Relaxed structures: Pna21 BiInO3(100) on F-43m ZnS(100)

2 cells of BiInO3(100) on 6 of ZnS(100), with [010] along [001]; the film is strained by −3.2% and −4.4% in the plane and +3.6% along its normal. The learned potential PET-MAD placed the film on the substrate, for up to three pairs of terminations. DFT then relaxed up to 6 Å on each side of the interface, with the rest of the substrate held and the rest of the film rigid, and the same atoms of each slab alone.

The interface (28 Bi, 28 In, 84 O, 42 S and 42 Zn atoms), relaxed in r2SCAN+rVV10:
224
Lattice="3.7975 3.7975 0 -11.3925 11.3925 0 0 0 53.76" pbc="T T F"
Zn 1.893 1.901 7.179
Zn -1.904 5.698 7.179
Zn -5.702 9.496 7.179
S -0.214 1.901 7.38
S -4.012 5.699 7.38
S 0.205 5.699 7.375
S -7.809 9.496 7.38
S -3.593 9.496 7.375
S -7.39 13.294 7.375
Zn -0.002 0.001 8.766
Zn -3.799 3.799 8.766
Zn -0.002 3.801 8.766
Zn -7.597 7.596 8.766
Zn -3.8 7.598 8.766
Zn -7.597 11.396 8.766
S -1.901 3.815 10.118
S 1.896 3.783 10.117
S -5.698 7.613 10.118
S -1.901 7.58 10.117
S -9.496 11.41 10.118
S -5.699 11.378 10.117
Zn -1.898 1.899 11.457
Zn 1.899 1.901 11.478
Zn -5.696 5.696 11.457
Zn -1.898 5.698 11.478
Zn -9.493 9.494 11.457
Zn -5.696 9.496 11.478
S 0 1.899 12.8
S -3.797 5.696 12.8
S 0 5.696 12.8
S -7.595 9.494 12.8
S -3.797 9.494 12.8
S -7.595 13.291 12.8
Zn 0 0 14.143
Zn -3.797 3.797 14.143
Zn 0 3.797 14.143
Zn -7.595 7.595 14.143
Zn -3.797 7.595 14.143
Zn -7.595 11.393 14.143
S -1.899 3.798 15.485
S 1.899 3.797 15.485
S -5.696 7.595 15.485
S -1.899 7.595 15.485
S -9.494 11.393 15.485
S -5.696 11.393 15.485
Zn -1.899 1.899 16.828
Zn 1.899 1.899 16.828
Zn -5.696 5.696 16.828
Zn -1.899 5.696 16.828
Zn -9.494 9.494 16.828
Zn -5.696 9.494 16.828
S 0 1.899 18.171
S -3.797 5.696 18.171
S 0 5.696 18.171
S -7.595 9.494 18.171
S -3.797 9.494 18.171
S -7.595 13.291 18.171
Zn -0.02 3.805 19.497
Zn 3.776 3.79 19.503
Zn -3.763 7.602 19.532
Zn -0.008 7.592 19.529
Zn -7.574 11.394 19.488
Zn -3.799 11.388 19.533
S 1.866 3.795 20.832
S -5.676 7.616 20.848
S -9.483 11.35 20.797
S -1.891 3.812 20.878
S -1.873 7.568 20.918
S -5.722 11.409 20.866
Zn -9.498 13.214 22.106
Zn -1.787 1.921 22.176
Zn -5.638 5.723 22.215
Zn -9.505 9.507 22.224
Zn -5.731 9.499 22.216
Zn -1.934 5.665 22.302
S -3.793 9.78 23.45
S -7.667 13.578 23.479
S 0.008 1.582 23.588
S 0.106 5.63 23.595
S -3.789 5.606 23.68
S -7.651 9.392 23.686
Zn 0.801 3.554 24.066
Zn -7.631 11.523 24.176
Zn -3.777 7.728 24.279
O 1.569 3.339 25.899
O -3.999 8.47 26.105
O -7.146 11.848 26.072
O -1.62 6.455 26.197
Bi 0.401 5.619 26.421
Bi -5.091 11.101 26.554
O -10.169 11.646 26.687
O -4.661 5.777 26.822
In 0.262 2.154 27.063
O -0.85 3.993 27.095
Bi -8.038 14.196 27.123
In -2.757 5.016 27.209
In -5.493 7.684 27.288
In -8.359 10.682 27.269
Bi -2.309 8.171 27.441
O -6.381 9.626 27.381
O 2.599 4.764 28.017
O -3.344 10.505 28.119
O -5.376 12.713 28.104
O 0.289 7.108 28.238
O 1.263 2.406 28.963
O -2.264 5.71 29.187
O -4.551 8.05 29.155
O -7.98 11.428 29.199
O -7.315 14.433 29.731
Bi -1.309 3.523 29.825
O -1.653 8.752 29.946
Bi -6.961 9.18 29.888
In 2.157 4.007 30.081
In -0.731 6.848 30.14
In -3.571 9.707 30.141
In -6.413 12.552 30.088
O 0.242 4.911 30.428
O -5.472 10.624 30.466
Bi -9.763 12.192 30.473
Bi -4.038 6.463 30.582
O -0.608 1.742 31.175
O -6.323 7.428 31.249
O -2.894 3.872 31.352
O -8.59 9.569 31.352
O 1.851 2.924 32.012
O -3.846 8.62 32.012
O -1.437 6.411 32.193
O -7.133 12.108 32.193
Bi 0.613 5.582 32.85
O -4.494 5.894 32.926
Bi -5.083 11.278 32.85
O -10.191 11.591 32.926
In 0.208 2.112 33.215
In -2.627 4.976 33.244
In -5.488 7.808 33.215
In -8.324 10.672 33.244
O -0.714 3.979 33.528
O -6.411 9.675 33.528
Bi -2.299 8.36 33.607
Bi -7.995 14.056 33.607
O 2.571 4.717 34.262
O -3.125 10.413 34.262
O 0.356 7.129 34.443
O -5.34 12.825 34.443
O 1.302 2.382 35.108
O -4.395 8.079 35.108
O -2.174 5.669 35.285
O -7.87 11.366 35.285
Bi -1.352 3.615 35.945
Bi -7.049 9.311 35.945
O -1.663 8.727 36.019
O -7.359 14.423 36.019
In 2.121 4.027 36.306
In -0.741 6.86 36.336
In -3.575 9.723 36.306
In -6.438 12.556 36.336
O 0.255 4.946 36.622
O -5.442 10.642 36.622
Bi -4.132 6.534 36.699
Bi -9.828 12.23 36.699
O -0.488 1.665 37.357
O -6.185 7.361 37.357
O -2.894 3.872 37.538
O -8.59 9.569 37.538
O 1.851 2.924 38.198
O -3.846 8.62 38.198
O -1.437 6.411 38.379
O -7.133 12.108 38.379
Bi 0.613 5.582 39.037
Bi -5.083 11.278 39.037
O -4.494 5.894 39.112
O -10.191 11.591 39.112
In 0.208 2.112 39.401
In -2.627 4.976 39.43
In -5.488 7.808 39.401
In -8.324 10.672 39.43
O -0.714 3.979 39.715
O -6.411 9.675 39.715
Bi -2.299 8.36 39.793
Bi -7.995 14.056 39.793
O 2.571 4.717 40.448
O -3.125 10.413 40.448
O 0.356 7.129 40.63
O -5.34 12.825 40.63
O 1.302 2.382 41.294
O -4.395 8.079 41.294
O -2.244 5.806 41.425
O -7.94 11.502 41.425
Bi -1.282 3.512 42.087
Bi -6.979 9.209 42.087
O -1.649 8.717 42.198
O -7.345 14.413 42.198
In 2.121 3.991 42.536
In -3.575 9.688 42.536
In -0.714 6.817 42.551
In -6.41 12.514 42.551
O 0.22 4.899 42.836
Bi -3.994 6.435 42.778
O -5.477 10.595 42.836
Bi -9.69 12.131 42.778
O -0.581 1.768 43.453
O -2.872 3.984 43.541
O -6.278 7.465 43.453
O -8.569 9.68 43.541
O 1.933 2.948 44.507
O -1.705 6.609 44.545
O -3.763 8.644 44.507
O -7.402 12.305 44.545
O -4.486 5.897 45.337
O -10.182 11.594 45.337
In 0.172 2.15 45.397
In -2.546 4.879 45.432
In -5.524 7.846 45.397
In -8.242 10.575 45.432
Bi 0.822 5.54 45.474
Bi -4.874 11.236 45.474
O -0.629 4.056 45.983
Bi -2.106 8.308 46.034
O -6.326 9.752 45.983
Bi -7.802 14.005 46.034
O 2.644 4.815 46.526
O -3.052 10.511 46.526
O 0.149 7.326 46.559
O -5.548 13.022 46.559

The strained slab of Pna21 BiInO3(100) alone (28 Bi, 28 In and 84 O atoms), relaxed in r2SCAN+rVV10:
140
Lattice="3.7975 3.7975 0 -11.3925 11.3925 0 0 0 33.6" pbc="T T F"
O 1.664 3.134 6.564
O -1.538 6.339 6.59
O -4.033 8.829 6.563
O -7.234 12.035 6.59
Bi 0.683 5.386 7.105
O -4.565 5.808 7.14
Bi -5.013 11.082 7.105
O -10.261 11.504 7.14
Bi -2.245 8.151 7.64
Bi -7.941 13.847 7.64
In 0.311 2.025 7.686
In -2.657 5.004 7.723
In -5.385 7.722 7.686
In -8.353 10.7 7.723
O -0.706 3.97 7.783
O -6.403 9.666 7.784
O 2.379 4.996 8.592
O 0.335 7.051 8.62
O -3.317 10.693 8.592
O -5.36 12.747 8.62
O 1.189 2.361 9.581
O -4.508 8.057 9.58
O -2.284 5.771 9.655
O -7.98 11.467 9.655
O -1.612 8.758 10.284
O -7.308 14.454 10.284
Bi -1.249 3.462 10.355
Bi -6.945 9.158 10.355
In 2.164 3.99 10.575
In -0.707 6.852 10.585
In -3.532 9.686 10.575
In -6.404 12.548 10.585
O 0.258 4.923 10.914
O -5.438 10.619 10.914
Bi -4.017 6.456 11.026
Bi -9.713 12.152 11.026
O -0.624 1.729 11.698
O -6.32 7.426 11.697
O -2.891 3.87 11.83
O -8.588 9.567 11.83
O 1.853 2.922 12.49
O -3.843 8.618 12.49
O -1.434 6.409 12.671
O -7.13 12.106 12.671
Bi 0.616 5.58 13.328
Bi -5.08 11.277 13.328
O -4.492 5.892 13.404
O -10.188 11.589 13.404
In 0.211 2.11 13.693
In -2.625 4.974 13.722
In -5.485 7.806 13.693
In -8.321 10.67 13.722
O -0.712 3.977 14.006
O -6.408 9.674 14.006
Bi -2.296 8.358 14.085
Bi -7.992 14.054 14.085
O 2.574 4.715 14.739
O -3.123 10.411 14.739
O 0.359 7.127 14.921
O -5.337 12.823 14.921
O 1.304 2.38 15.585
O -4.392 8.077 15.585
O -2.171 5.668 15.763
O -7.868 11.364 15.763
Bi -1.349 3.613 16.422
Bi -7.046 9.309 16.422
O -1.66 8.725 16.497
O -7.356 14.421 16.497
In 2.124 4.025 16.784
In -0.738 6.858 16.814
In -3.572 9.721 16.784
In -6.435 12.554 16.814
O 0.257 4.944 17.1
O -5.439 10.64 17.1
Bi -4.129 6.532 17.177
Bi -9.825 12.228 17.177
O -0.486 1.663 17.834
O -6.182 7.359 17.834
O -2.891 3.87 18.016
O -8.588 9.567 18.016
O 1.853 2.922 18.676
O -3.843 8.618 18.676
O -1.434 6.409 18.857
O -7.13 12.106 18.857
Bi 0.616 5.58 19.514
Bi -5.08 11.277 19.514
O -4.492 5.892 19.59
O -10.188 11.589 19.59
In 0.211 2.11 19.879
In -2.625 4.974 19.908
In -5.485 7.806 19.879
In -8.321 10.67 19.908
O -0.712 3.977 20.192
O -6.408 9.674 20.192
Bi -2.296 8.358 20.271
Bi -7.992 14.054 20.271
O 2.574 4.715 20.926
O -3.123 10.411 20.926
O 0.359 7.127 21.107
O -5.337 12.823 21.107
O 1.304 2.38 21.772
O -4.392 8.077 21.772
O -2.241 5.804 21.902
O -7.937 11.5 21.902
Bi -1.28 3.51 22.564
Bi -6.976 9.207 22.564
O -1.646 8.715 22.676
O -7.343 14.411 22.676
In 2.124 3.989 23.014
In -0.711 6.816 23.029
In -3.573 9.686 23.014
In -6.407 12.512 23.029
O 0.222 4.897 23.313
Bi -3.991 6.433 23.256
O -5.474 10.593 23.313
Bi -9.687 12.13 23.256
O -0.579 1.766 23.931
O -6.275 7.463 23.931
O -2.869 3.982 24.018
O -8.566 9.678 24.018
O 1.936 2.946 24.985
O -1.703 6.607 25.023
O -3.76 8.642 24.985
O -7.399 12.303 25.023
O -4.483 5.896 25.815
O -10.18 11.592 25.815
In 0.175 2.148 25.875
In -2.543 4.877 25.91
In -5.522 7.845 25.875
In -8.239 10.573 25.91
Bi 0.825 5.538 25.952
Bi -4.871 11.234 25.952
O -0.627 4.054 26.46
Bi -2.103 8.306 26.512
O -6.323 9.751 26.46
Bi -7.799 14.003 26.512
O 2.647 4.813 27.004
O 0.151 7.324 27.037
O -3.05 10.51 27.004
O -5.545 13.02 27.037

The interface (28 Bi, 28 In, 84 O, 42 S and 42 Zn atoms), relaxed in r2SCAN+rVV10:
224
Lattice="3.7975 3.7975 0 -11.3925 11.3925 0 0 0 53.76" pbc="T T F"
S -0.004 1.899 6.736
S -3.802 5.696 6.736
S -7.599 9.494 6.736
Zn -0.004 0.452 8.345
Zn -0.002 3.349 8.343
Zn -3.801 4.25 8.345
Zn -3.8 7.146 8.343
Zn -7.599 8.047 8.345
Zn -7.597 10.944 8.343
S -1.901 3.8 9.607
S 1.893 3.801 9.608
S -5.699 7.598 9.607
S -1.905 7.598 9.608
S -9.496 11.395 9.607
S -5.702 11.396 9.608
Zn -1.876 5.699 10.961
Zn 1.87 5.699 10.963
Zn -5.673 9.497 10.961
Zn -1.927 9.497 10.963
Zn -9.471 13.294 10.961
Zn -5.725 13.294 10.963
S -0.003 1.899 12.289
S -3.8 5.696 12.289
S -0.003 5.697 12.317
S -7.598 9.494 12.289
S -3.8 9.494 12.317
S -7.598 13.292 12.317
Zn 0 0 13.644
Zn -3.797 3.797 13.644
Zn 0 3.797 13.644
Zn -7.595 7.595 13.644
Zn -3.797 7.595 13.644
Zn -7.595 11.393 13.644
S -1.899 3.798 14.986
S 1.899 3.797 14.986
S -5.696 7.595 14.986
S -1.899 7.595 14.986
S -9.494 11.393 14.986
S -5.696 11.393 14.986
Zn -1.899 1.899 16.329
Zn 1.899 1.899 16.329
Zn -5.696 5.696 16.329
Zn -1.899 5.696 16.329
Zn -9.494 9.494 16.329
Zn -5.696 9.494 16.329
S 0 1.899 17.672
S -3.797 5.696 17.672
S 0 5.696 17.672
S -7.595 9.494 17.672
S -3.797 9.494 17.672
S -7.595 13.291 17.672
Zn 0 0 19.014
Zn -3.797 3.797 19.014
Zn 0 3.797 19.014
Zn -7.595 7.595 19.014
Zn -3.797 7.595 19.014
Zn -7.595 11.393 19.014
S -1.904 3.775 20.309
S 1.905 3.833 20.354
S -5.709 7.643 20.355
S -1.901 7.562 20.356
S -5.68 11.348 20.418
S -9.483 11.383 20.381
Zn -5.695 5.73 21.626
Zn 1.883 1.942 21.657
Zn -1.918 5.625 21.676
Zn 1.826 5.738 21.702
Zn -9.321 9.467 21.727
Zn -5.746 9.445 21.85
S -7.535 13.22 22.932
S -0.056 2.08 23.003
S -3.827 5.574 22.968
S -3.732 9.394 23.023
S -0.047 5.623 23.055
S -7.593 9.475 23.341
Zn -10.964 11.421 23.781
Zn -3.405 7.422 24.311
Zn -0.344 7.493 24.385
Zn -0.002 3.886 24.617
Zn -3.738 11.1 24.568
Zn -7.473 11.53 24.617
S -5.417 7.508 25.356
S -9.596 12.04 25.41
S -2.223 3.974 25.596
O -1.899 7.291 25.589
O 1.1 4.029 26.166
O -6.771 12.316 26.307
O -4.376 10.379 26.354
O -7.451 9.591 27.129
Bi -7.914 14.79 27.083
Bi -2.168 9.252 27.175
In -2.462 5.906 27.369
In -5.504 8.777 27.483
In -8.326 11.463 27.615
Bi -5.096 11.945 27.699
In 0.314 3.039 27.762
O -3.588 7.679 27.846
Bi 0.823 6.516 27.927
O -9.188 13.4 28.09
O -1.423 4.127 28.307
O -4.052 4.714 28.323
O -0.856 1.359 28.394
O -10.043 10.518 28.515
O -6.353 7.096 28.67
O -1.691 6.375 29.398
O -5.075 9.474 29.489
O -7.366 11.76 29.507
O 0.745 3.67 29.73
O -2.736 2.848 30.231
Bi -4.154 7.311 30.162
O -8.291 8.703 30.268
Bi -9.756 12.921 30.351
In -6.393 13.405 30.543
In 2.158 4.872 30.648
In -0.76 7.787 30.638
In -3.59 10.613 30.577
Bi -1.298 4.583 30.683
O -2.644 8.701 30.86
O -8.256 14.321 30.932
Bi -6.901 10.196 30.991
O -3.382 5.435 31.573
O -9.072 11.076 31.661
O -0.051 1.897 31.794
O -5.747 7.593 31.794
O -1.002 6.644 32.454
O -6.699 12.341 32.454
O 1.407 4.436 32.635
O -4.29 10.132 32.635
Bi 3.457 3.607 33.293
Bi -2.24 9.303 33.293
O -1.651 3.919 33.368
O -7.347 9.615 33.368
In 0.216 3 33.686
In -2.645 5.833 33.657
In -5.48 8.696 33.686
In -8.341 11.529 33.657
Bi 0.545 6.384 34.049
O -3.567 7.7 33.97
Bi -5.152 12.081 34.049
O -9.264 13.396 33.97
O -4.079 4.64 34.704
O -9.776 10.336 34.704
O -0.598 1.355 34.886
O -6.294 7.052 34.886
O -1.551 6.103 35.55
O -7.248 11.799 35.55
O 0.669 3.694 35.728
O -5.027 9.39 35.728
Bi 1.491 1.639 36.387
Bi -4.205 7.335 36.387
O -2.617 2.954 36.461
O -8.313 8.65 36.461
In -0.732 7.747 36.748
In -6.428 13.444 36.748
In 2.102 4.884 36.778
In -3.594 10.58 36.778
Bi -1.288 4.558 37.142
O -2.598 8.666 37.065
Bi -6.984 10.254 37.142
O -8.294 14.363 37.065
O -3.341 5.386 37.799
O -9.038 11.082 37.799
O -0.051 1.897 37.98
O -5.747 7.593 37.98
O -1.002 6.644 38.64
O -6.699 12.341 38.64
O 1.407 4.436 38.821
O -4.29 10.132 38.821
Bi 3.457 3.607 39.479
Bi -2.24 9.303 39.479
O -1.651 3.919 39.554
O -7.347 9.615 39.554
In -2.645 5.833 39.843
In -8.341 11.529 39.843
In 0.216 3 39.873
In -5.48 8.696 39.873
Bi 0.545 6.384 40.235
O -3.567 7.7 40.157
Bi -5.152 12.081 40.235
O -9.264 13.396 40.157
O -4.079 4.64 40.89
O -9.776 10.336 40.89
O -0.598 1.355 41.072
O -6.294 7.052 41.072
O -1.551 6.103 41.736
O -7.248 11.799 41.736
O 0.6 3.83 41.867
O -5.097 9.527 41.867
Bi -4.135 7.233 42.529
Bi -9.832 12.929 42.529
O -2.603 2.944 42.641
O -8.3 8.64 42.641
In 2.13 4.842 42.993
In -0.732 7.712 42.978
In -3.567 10.538 42.993
In -6.428 13.408 42.978
Bi -1.15 4.46 43.22
Bi -6.847 10.156 43.22
O -2.633 8.62 43.278
O -8.33 14.316 43.278
O -3.434 5.489 43.895
O -9.13 11.185 43.895
O -0.029 2.008 43.983
O -5.725 7.704 43.983
O -0.92 6.668 44.949
O -6.616 12.364 44.949
O 1.138 4.633 44.987
O -4.558 10.329 44.987
O -1.643 3.922 45.779
In -2.681 5.871 45.839
O -7.339 9.618 45.779
In -8.377 11.567 45.839
In 0.298 2.903 45.875
In -5.399 8.6 45.875
Bi -2.031 9.26 45.916
Bi -7.727 14.956 45.916
O -3.482 7.777 46.425
O -9.179 13.473 46.425
Bi 0.738 6.333 46.476
Bi -4.958 12.029 46.476
O -0.805 1.552 47.001
O -4.006 4.738 46.968
O -6.502 7.249 47.001
O -9.703 10.435 46.968
